Relaxed structures: amorphous La56Sr44 oxynitride with 23% N

A learned potential made each cell by melting and quenching, and DFT then relaxed it at 0 K.

A cell of the glass, with its volume free (La26N12O41Sr20), relaxed in r2SCAN+rVV10:
99
Lattice="12.4106 0 0 0 12.4106 0 0 0 12.4106" pbc="T T T"
O 7.217 11.444 0.042
O 3.824 10.605 0.239
O 1.476 3.651 0.638
O 1.136 0.208 0.715
N 9.594 3.267 0.863
La 5.6 3.119 1.011
O 4.97 5.59 1.005
O 11.209 6.55 0.983
O 1.074 8.621 1.099
Sr 8.518 0.959 1.268
La 2.726 5.424 1.421
Sr 8.863 5.987 1.404
La 11.639 4.094 1.517
Sr 5.484 11.651 1.737
La 2.363 1.845 1.956
La 11.55 0.357 2.341
Sr 2.208 10.557 2.313
O 6.385 1.45 2.414
La 12.265 7.504 2.793
O 3.984 3.578 2.882
N 0.328 2.409 3.17
Sr 5.78 5.526 3.409
O 1.624 6.044 3.437
O 7.831 6.812 3.393
O 3.497 0.181 3.475
O 9.487 0.879 3.493
N 10.951 5.062 3.634
O 6.418 10.552 3.604
N 0.155 11.292 3.568
O 3.601 9.217 3.83
La 9.397 3.221 4.147
O 7.13 3.824 4.354
La 5.417 2.208 4.536
La 6.871 8.525 4.507
La 0.48 4.182 4.713
Sr 8.046 11.861 4.732
Sr 1.494 0.533 4.985
La 2.991 7.484 5.013
O 11.88 8.017 5.004
O 8.879 9.453 5.185
La 4.443 11.011 5.16
O 5.114 6.733 5.392
Sr 9.75 6.805 5.379
Sr 11.197 10.373 5.401
O 6.039 0.381 5.709
O 1.35 2.656 6.277
N 9.487 3.64 6.52
O 6.011 9.799 6.665
O 5.508 3.297 6.82
La 7.367 4.809 6.808
N 2.934 11.999 6.836
O 7.622 7.314 6.989
La 0.267 7.658 7.141
N 3.072 8.236 7.192
Sr 3.216 3.966 7.348
N 9.664 11.64 7.383
La 8.215 9.802 7.496
O 0.082 10.014 7.456
O 1.168 5.483 7.61
La 5.331 7.833 7.725
La 8.987 1.501 7.754
N 10.768 6.693 7.751
La 4.894 0.456 7.981
La 1.325 1.264 8.23
La 11.409 4.523 8.294
La 2.363 10.243 8.397
O 7.004 1.046 8.961
N 3.312 1.956 9.099
O 7.514 4.998 9.131
La 11.177 10.704 9.099
Sr 2.639 6.751 9.325
Sr 5.795 3.165 9.452
O 4.071 4.892 9.52
Sr 8.98 7.041 9.482
O 4.22 11.238 9.517
O 0.559 2.957 9.804
O 8.078 9.847 9.826
N 9.903 1.888 9.87
N 0.468 12.084 9.969
O 4.763 7.979 10.094
O 1.349 8.715 10.21
O 10.711 5.361 10.426
Sr 8.356 12.27 10.519
La 2.526 3.59 10.81
Sr 5.725 10.093 10.875
La 8.989 3.802 10.985
O 10.86 8.997 10.951
La 11.761 1.377 11.218
Sr 5.956 6.077 11.164
Sr 2.997 0.057 11.267
La 12.121 7.092 11.332
O 6.723 3.669 11.595
O 2.036 6.105 11.665
O 8.039 7.146 11.875
Sr 2.992 8.464 11.967
Sr 8.842 9.43 12.148
Sr 0.092 10.5 12.093
O 3.844 2.114 12.379
O 10.451 12.005 12.394

A cell of the glass, with its volume free (La27N13O42Sr21), relaxed in r2SCAN+rVV10:
103
Lattice="12.4894 0 0 0 12.4894 0 0 0 12.4894" pbc="T T T"
O 9.767 2.757 0.193
N 0.228 4.788 0.31
N 9.723 7.88 0.325
O 0.718 9.758 0.403
La 8.915 10.342 0.49
O 2.528 7.091 0.672
N 7.51 12.291 0.713
N 4.405 10.562 1.072
Sr 0.169 7.333 1.258
Sr 10.372 4.732 1.365
O 0.998 0.267 1.462
La 5.888 4.52 1.612
N 10.494 11.401 1.614
Sr 2.345 4.658 1.669
La 3.261 12.317 1.993
Sr 8.562 1.658 2.152
La 8.207 7.367 2.281
La 0.069 10.86 2.345
Sr 4.087 8.184 2.448
O 5.937 6.605 2.522
La 12.222 1.98 2.687
O 8.068 9.592 2.656
La 6.335 11.253 2.661
O 9.971 6.226 3.229
O 7.271 3.68 3.347
O 4.192 4.044 3.274
O 10.226 3.025 3.477
O 0.848 7.259 3.51
N 1.334 3.17 3.714
O 4.686 0.595 3.782
Sr 9.63 10.984 3.959
O 8.056 0.297 4.091
O 11.598 0.265 4.116
N 5.025 9.962 4.18
O 2.022 11.133 4.23
La 3.175 2.417 4.707
La 8.984 4.646 4.707
Sr 6.525 1.838 4.847
Sr 5.455 5.363 4.794
Sr 1.783 5.467 4.806
Sr 11.386 7.217 4.884
O 3.723 7.015 4.966
Sr 1.968 8.741 5.109
O 11.404 9.603 5.061
O 7.596 6.587 5.232
Sr 9.965 1.289 5.533
La 4 11.487 5.496
La 5.72 8.384 5.593
Sr 0.521 12.119 5.879
O 8.219 2.973 6.455
O 3.174 4.117 6.469
O 2.475 0.881 6.56
O 10.131 5.653 6.716
O 0.981 7.083 6.74
O 5.615 1.213 6.999
N 3.796 9.489 7.121
La 10.584 9.736 7.186
O 5.586 6.067 7.293
N 9.53 11.719 7.305
O 11.674 1.989 7.423
O 7.136 8.893 7.429
La 7.938 6.707 7.644
La 3.334 6.226 7.705
La 1.482 2.81 7.937
O 12.487 10.772 7.996
La 5.736 3.548 8.091
La 9.862 3.578 8.111
La 7.502 0.499 8.249
La 11.92 6.414 8.547
Sr 3.945 0.152 8.576
La 1.813 9.368 8.666
La 11.092 0.202 8.973
O 9.91 7.994 8.958
La 5.237 9.24 9.015
O 7.509 4.704 9.188
N 0.79 4.634 9.33
O 4.018 4.598 9.347
O 6.275 11.34 9.416
N 9.178 1.765 9.472
Sr 8.328 9.871 9.451
O 2.402 1.596 9.619
O 3.755 7.562 9.849
N 5.878 2.155 10.029
N 0.727 7.757 10.04
O 3.026 10.765 10.048
O 10.278 4.93 10.056
O 7.046 7.825 10.109
O 10.094 11.008 10.609
Sr 5.563 5.993 10.713
O 12.129 1.142 10.881
La 3.837 2.802 11.047
La 7.955 3.067 11.008
La 2.034 6.049 11.005
La 8.931 6.65 11.008
La 11.912 3.512 11.057
Sr 11.556 9.193 11.207
Sr 1.606 12.485 11.469
Sr 5.588 12.162 11.697
Sr 2.906 9.233 12.013
Sr 10.203 0.476 12.107
O 3.632 0.997 12.483
O 4.208 4.638 12.456
O 7.574 5.238 12.456

A cell of the glass, with its volume free (La26N12O42Sr21), relaxed in r2SCAN+rVV10:
101
Lattice="12.4862 0 0 0 12.4862 0 0 0 12.4862" pbc="T T T"
N 9.716 8.729 0.113
N 7.735 3.975 0.238
O 10.98 2.475 0.415
O 4.781 1.149 0.539
O 5.538 5.888 0.825
Sr 8.513 10.98 0.848
Sr 2.07 8.889 0.892
Sr 4.964 11.314 0.895
N 2.297 3.444 0.995
Sr 7.063 7.844 1.011
La 0.023 4.011 1.335
La 3.39 5.683 1.609
La 10.713 7.175 1.57
O 7.704 0.568 1.712
O 10.879 11.878 1.749
O 12.332 8.973 2.016
O 6.635 9.944 2.09
Sr 0.597 0.676 2.272
La 9.67 1.58 2.291
La 4.033 2.242 2.36
La 7.195 4.724 2.383
O 8.674 6.445 2.382
O 2.946 7.687 2.909
N 0.131 5.543 3.172
O 4.099 11.219 3.195
O 11.789 2.465 3.289
O 4.063 4.302 3.477
O 8.822 3.405 3.553
O 6.095 7.018 3.618
Sr 6.644 12.092 3.623
La 4.862 9.012 3.745
La 11.133 10.471 3.794
O 2.498 1.455 3.888
La 0.712 7.535 3.971
O 5.736 1.77 4.16
O 10.724 7.944 4.234
Sr 1.428 3.621 4.342
Sr 8.166 7.983 4.3
N 0.394 11.74 4.285
O 9.148 0.219 4.549
La 10.667 4.462 4.604
La 2.599 11.906 5
Sr 4.614 5.889 5.124
O 6.705 9.978 5.285
Sr 11.433 0.962 5.498
Sr 7.736 2.365 5.553
La 4.278 2.553 5.721
O 4.134 8.23 5.897
N 12.118 3.509 6.13
O 0.454 7.221 6.327
O 2.749 4.42 6.359
N 10.511 10.21 6.374
La 8.387 11.242 6.402
O 9.19 4.087 6.514
O 5.896 4.188 6.598
O 8.216 7.367 6.697
La 10.637 7.97 6.717
N 3.373 0.782 6.816
O 7.463 0.675 7.33
La 6.027 8.63 7.412
La 0.772 5.107 7.458
La 2.372 8.482 7.481
La 7.73 5.361 7.712
O 11.461 0.672 7.978
Sr 5.258 12.216 8.001
Sr 10.602 2.962 8.142
O 1.385 10.494 8.124
Sr 1.321 1.492 8.197
La 4.154 4.938 8.338
O 7.359 10.316 8.454
La 11.666 10.811 8.492
O 5.767 6.499 8.631
N 4.212 9.31 8.854
N 2.326 6.53 9.004
O 11.058 8.371 9
O 0.246 3.679 9.326
Sr 8.675 0.049 9.554
O 8.543 5.566 9.95
O 9.44 2.247 10.214
La 2.531 10.958 10.202
Sr 8.886 8.08 10.265
O 4.578 12.358 10.266
N 4.35 4.041 10.436
Sr 6.032 10.276 10.535
N 1.611 0.625 10.568
Sr 0.173 7.366 10.591
La 4.08 7.676 10.597
O 10.679 11.527 10.556
Sr 11.703 1.263 10.892
Sr 1.879 4.652 11.009
La 3.551 1.764 11.174
La 6.346 5.26 11.24
O 6.516 7.866 11.156
O 0.833 9.536 11.339
La 9.723 4.132 11.5
O 7.471 11.842 11.47
O 3.885 9.71 11.979
Sr 7.005 1.579 12.174
O 2.38 6.786 12.205
O 11.595 5.654 12.292
La 11.438 10.33 12.395

A cell of the glass, with its volume free (La27N13O42Sr21), relaxed in r2SCAN+rVV10:
103
Lattice="12.6673 0 0 0 12.6673 0 0 0 12.6673" pbc="T T T"
Sr 2.323 10.629 0.142
La 5.12 0.837 0.543
O 1.132 8.696 0.579
O 6.96 9.281 0.635
O 3.133 2.259 1.042
La 8.707 4.951 1.035
N 7.25 12.42 1.022
Sr 5.976 7.145 1.075
O 0.696 12.178 1.107
Sr 12.202 4.222 1.381
O 4.132 11.621 1.421
Sr 4.878 3.914 1.535
O 10.348 9.43 1.453
La 2.203 6.89 1.726
La 8.484 1.739 1.96
O 4.229 5.949 2.307
La 6.321 10.832 2.329
La 1.614 1.177 2.457
Sr 11.943 10.788 2.585
O 7.691 6.336 2.739
N 9.8 3.753 2.812
N 6.637 2.623 2.881
Sr 8.983 8.349 3.134
O 0.6 5.919 3.151
O 0.307 2.796 3.296
O 2.78 8.318 3.542
Sr 3.05 10.696 3.619
Sr 10.983 5.671 4.122
O 7.74 10.237 4.07
La 7.729 4.508 4.318
O 2.117 0.163 4.44
O 0.776 10.303 4.392
O 11.145 12.329 4.362
Sr 4.455 6.827 4.58
O 5.147 11.761 4.613
Sr 10.91 2.063 4.662
N 10.93 8.156 4.774
La 0.767 8.066 4.879
La 1.375 4.327 4.952
Sr 6.926 1.126 5.069
Sr 9.764 10.563 5.502
O 8.712 2.546 5.723
O 5.954 5.206 5.76
N 2.894 5.594 6.002
La 0.183 11.894 5.979
O 12.458 5.645 6.101
La 6.421 10.429 6.08
La 3.658 0.494 6.15
N 8.894 5.814 6.2
O 5.339 8.418 6.251
O 2.537 2.676 6.561
O 5.455 1.889 6.815
La 10.471 7.306 6.799
O 8.424 8.795 6.929
O 11.808 1.444 6.969
O 8.053 11.969 7.015
La 4.479 4.129 7.088
O 1.269 8.62 7.112
La 6.906 6.975 7.244
O 1.868 12.599 7.603
La 8.527 3.829 7.693
N 11.015 10.97 7.687
O 4.743 11.445 7.733
Sr 3.57 9.09 7.794
La 1.514 6.238 7.932
La 10.063 0.391 8.128
La 1.021 2.139 8.224
Sr 6.469 0.392 8.576
O 6.457 4.811 8.742
La 8.869 9.859 8.943
Sr 0.115 9.687 8.957
N 3.366 7.01 9.142
O 1.358 4.184 9.339
N 8.288 2.12 9.37
O 9.931 4.824 9.438
Sr 3.233 12.263 9.581
N 6.935 8.063 9.694
O 0.184 7.412 9.81
O 7.539 11.116 10.231
O 1.842 1.364 10.353
La 5.161 6.264 10.401
O 2.245 10.233 10.363
O 10.557 0.545 10.544
La 8.863 6.643 10.642
Sr 12.202 5.295 10.652
La 6.609 3.296 10.782
O 9.926 8.837 10.804
O 5.557 0.954 10.939
La 10.097 2.921 10.922
La 2.2 7.795 11.079
La 5.835 9.592 11.12
Sr 8.125 0.4 11.359
La 2.274 3.458 11.527
O 4.526 4.068 11.626
Sr 12.651 0.564 11.672
O 12.382 2.895 12.009
O 7.124 5.673 11.957
N 4.397 7.97 11.974
O 1.379 5.553 12.418
N 10.388 5.834 12.397
N 8.322 2.75 12.464
Sr 11.548 8.052 12.584
Sr 8.934 10.307 12.565

A cell of the glass, with its volume free (La26N12O41Sr20), relaxed in r2SCAN+rVV10:
99
Lattice="12.3869 0 0 0 12.3869 0 0 0 12.3869" pbc="T T T"
La 11.436 1.274 0.053
N 4.595 10.983 0.153
O 11.993 11.388 0.232
Sr 0.905 4.199 0.342
Sr 3.153 7.085 0.278
N 6.41 8.164 0.451
O 9.237 2.016 0.637
Sr 2.005 10.949 0.568
O 7.764 5.105 0.851
N 11.334 5.6 0.975
O 4.918 5.405 1.069
O 0.569 8.665 1.103
Sr 4.026 1.114 1.273
O 8.721 10.873 1.284
O 12.157 2.551 1.663
La 6.629 3.226 1.694
O 1.919 5.789 1.738
La 6.04 10.404 1.686
O 6.483 0.581 1.941
La 10.964 10.028 1.871
La 6.74 6.831 2.345
La 8.791 0.524 2.515
O 2.381 12.187 2.555
La 10.359 3.959 2.738
La 0.208 6.908 2.835
O 4.715 2.779 3.099
Sr 3.564 4.882 3.114
O 10.908 11.931 3.136
Sr 0.421 1.068 3.441
N 8.03 2.891 3.574
O 7.932 8.299 3.714
O 4.878 9.704 3.693
N 10.871 5.758 4.152
O 5.219 6.237 4.172
O 11.335 9.009 4.166
Sr 6.127 1.248 4.388
La 3.014 11.153 4.469
N 11.47 2.79 4.708
O 8.127 11.974 4.67
O 1.637 6.649 4.783
La 6.894 9.872 4.98
La 9.495 7.313 5.232
La 3.788 7.717 5.427
La 10.31 11.086 5.377
O 1.41 0.18 5.641
O 4.559 12.379 5.627
Sr 6.32 4.589 5.675
La 9.316 2.222 5.764
La 12.105 4.783 5.789
Sr 0.349 8.302 6.114
O 2.419 9.589 6.195
Sr 3.199 1.914 6.497
O 5.609 9.162 6.639
O 9.081 9.494 6.558
O 7.859 6.254 6.667
Sr 12.34 1.613 6.873
O 11.12 6.659 7.046
N 10.111 0.284 7.066
O 7.604 3.045 7.092
O 4.751 3.497 7.274
N 3.617 6.776 7.548
N 10.623 3.516 7.608
Sr 4.704 11.144 7.663
Sr 1.534 11.216 7.842
O 1.605 3.462 7.988
Sr 6.257 7.429 8.119
La 8.792 4.816 8.29
La 8.227 11.15 8.394
O 3.088 0.656 8.478
O 0.092 9.272 8.572
La 3.701 4.963 8.746
Sr 10.137 8.085 8.721
La 6.258 2.558 9
La 12.235 4.819 9.141
La 2.35 8.055 9.127
O 6.344 12.378 9.093
O 0.099 0.324 9.244
La 10.248 1.62 9.206
O 6.27 5.047 9.34
O 7.504 9.088 9.459
O 3.327 10.129 9.468
La 1.619 1.875 9.945
O 8.389 2.825 10.004
O 10.219 5.914 9.981
N 9.438 11.772 10.239
La 11.573 10.775 10.359
N 1.395 6.188 10.484
O 4.372 7.135 10.486
Sr 4.271 0.083 10.597
N 11.92 2.956 10.707
Sr 5.28 9.336 10.777
O 10.536 8.861 11.129
O 5.543 2.068 11.395
Sr 7.625 0.774 11.591
La 6.168 5.944 11.571
Sr 8.412 9.46 11.691
Sr 9.608 4.328 11.803
La 11.945 7.171 11.796
O 2.233 0.9 11.901

A cell of the glass, with its volume free (La26N12O42Sr21), relaxed in r2SCAN+rVV10:
101
Lattice="12.7551 0 0 0 12.7551 0 0 0 12.7551" pbc="T T T"
Sr 12.076 2.266 0.092
N 2.391 6.844 0.19
N 9.877 0.899 0.308
Sr 6.385 6.661 0.284
Sr 7.346 0.041 0.382
O 5.904 10.84 0.392
O 1.043 3.804 0.817
La 0.912 8.561 0.892
Sr 3.629 11.136 0.916
O 6.966 2.334 0.974
N 4.754 4.707 0.975
La 12.625 11.72 0.987
La 10.082 8.859 1.253
O 10.54 4.24 1.425
La 12.374 5.493 1.663
O 12.613 0.946 2.24
La 3.757 6.412 2.39
O 5.706 7.677 2.447
N 1.607 10.596 2.413
Sr 6.643 10.037 2.451
La 10.01 0.711 2.639
La 5.953 3.414 2.674
O 11.132 11.186 2.794
Sr 1.547 2.692 2.904
O 12.743 7.377 2.958
O 7.915 12.213 3.065
N 8.962 8.886 3.396
O 2.964 4.588 3.618
Sr 9.854 4.53 3.744
O 4.889 11.078 3.753
O 12.542 4.308 3.87
O 7.367 4.85 3.871
La 7.407 7.237 4.121
O 9.86 2.318 4.246
La 0.323 12.005 4.246
O 5.186 1.983 4.279
La 2.999 9.846 4.258
O 3.048 7.545 4.516
Sr 11.094 8.08 4.736
La 9.398 10.931 4.682
La 1.203 6.022 4.775
La 6.062 12.718 4.939
O 1.583 1.311 5.057
O 11.204 12.702 5.405
Sr 12.108 2.447 5.454
O 9.523 6.307 5.543
Sr 3.589 3.306 5.564
N 1.594 10.732 5.989
O 7.941 12.099 6.225
N 6.646 7.192 6.334
O 12.676 7.212 6.347
Sr 9.33 1.369 6.355
La 7.473 4.927 6.438
O 10.372 9.721 6.398
O 2.329 5.148 6.5
Sr 4.233 6.894 6.564
La 2.527 0.257 6.938
O 4.979 0.335 7.145
O 7.541 2.684 7.304
O 5.17 4.616 7.36
Sr 11.051 5.652 7.419
Sr 8.706 8.168 7.409
N 10.928 3.168 7.583
La 1.032 8.745 7.568
Sr 11.513 11.632 7.603
O 2.995 2.466 7.862
La 5.421 2.374 8.26
O 0.8 0.211 8.425
O 8.488 5.498 8.596
La 2.661 4.654 8.665
O 2.845 7.451 8.692
Sr 7.542 12.531 8.756
O 9.874 0.53 8.935
La 9.177 3.086 9.151
N 12.728 10.053 9.234
Sr 12.53 2.203 9.29
Sr 6.052 5.974 9.431
N 11.352 6.73 9.616
O 8.766 8.581 9.775
O 6.874 1.895 10.007
O 1.179 4.048 10.336
O 4.352 4.424 10.314
La 1.277 11.577 10.305
La 11.221 8.893 10.516
La 9.119 6.587 10.779
O 10.772 3.521 10.963
O 5.482 7.728 11.029
La 3.244 8.123 10.963
O 8.07 11.744 10.968
La 12.248 5.434 11.125
La 10.221 12.39 11.173
Sr 7.082 9.612 11.324
O 7.536 5.024 11.474
O 12.729 0.266 11.57
Sr 5.928 3.269 11.754
N 2.197 10.037 11.958
La 2.854 4.583 12.322
O 11.116 10.422 12.452
Sr 9.002 3.305 12.744
N 11.69 7.341 12.688
O 8.386 8.073 12.726
